Relaxed crystal structures

Li2Sb (P-62m), relaxed in r2SCAN:
{"group": "P-62m", "cell": {"a": 7.943, "c": 3.232}, "sites": [["Li", "3f", 0.2934, 0, 0], ["Li", "3g", 0.6295, 0, 0.5], ["Sb", "1b", 0, 0, 0.5], ["Sb", "2c", "1/3", "2/3", 0]]}

Na2Sb (P-62m), relaxed in r2SCAN:
{"group": "P-62m", "cell": {"a": 8.972, "c": 3.469}, "sites": [["Na", "3f", 0.2948, 0, 0], ["Na", "3g", 0.6278, 0, 0.5], ["Sb", "1b", 0, 0, 0.5], ["Sb", "2c", "1/3", "2/3", 0]]}

Li2Sb (Fm-3m), relaxed in r2SCAN:
{"group": "Fm-3m", "cell": {"a": 6.493}, "sites": [["Li", "8c", 0.25, 0.25, 0.25], ["Sb", "4a", 0, 0, 0]]}

Li2Sb (P-62m), relaxed in PBEsol:
{"group": "P-62m", "cell": {"a": 7.878, "c": 3.191}, "sites": [["Li", "3f", 0.2944, 0, 0], ["Li", "3g", 0.631, 0, 0.5], ["Sb", "1b", 0, 0, 0.5], ["Sb", "2c", "1/3", "2/3", 0]]}

Li2Sb (Pmmn), relaxed in r2SCAN:
{"group": "Pmmn", "origin": 2, "cell": {"a": 3.251, "b": 4.586, "c": 7.876}, "sites": [["Li", "2a", 0.25, 0.25, 0.1141], ["Li", "2b", 0.25, 0.75, 0.5449], ["Sb", "2a", 0.25, 0.25, 0.7532]]}

Li2Sb (Pmmn), relaxed in PBEsol:
{"group": "Pmmn", "origin": 2, "cell": {"a": 3.211, "b": 4.54, "c": 7.816}, "sites": [["Li", "2a", 0.25, 0.25, 0.1141], ["Li", "2b", 0.25, 0.75, 0.545], ["Sb", "2a", 0.25, 0.25, 0.7545]]}
